Relaxed surfaces of NaLiO (P4/nmm)

Miller indices refer to the conventional cell with roughly a = 3.3 Å, c = 5.3 Å. A slab's termination, or an adsorbate's site, needn't be the most stable one. Unless it was free, the lattice is the bulk crystal's, which may come from another functional.

A (001) slab (6 Li, 6 Na and 6 O atoms), relaxed in r2SCAN:
18
Lattice="3.347 0 0 0 3.347 0 0 0 29.2141" pbc="T T F"
Na 0.837 0.837 7.4
O 2.51 2.51 8.225
Li 2.51 0.837 9.285
Li 0.837 2.51 9.285
O 0.837 0.837 10.352
Na 2.51 2.51 11.183
Na 0.837 0.837 12.713
O 2.51 2.51 13.544
Li 2.51 0.837 14.607
Li 0.837 2.51 14.607
O 0.837 0.837 15.67
Na 2.51 2.51 16.501
Na 0.837 0.837 18.031
O 2.51 2.51 18.863
Li 2.51 0.837 19.929
Li 0.837 2.51 19.929
O 0.837 0.837 20.989
Na 2.51 2.51 21.814
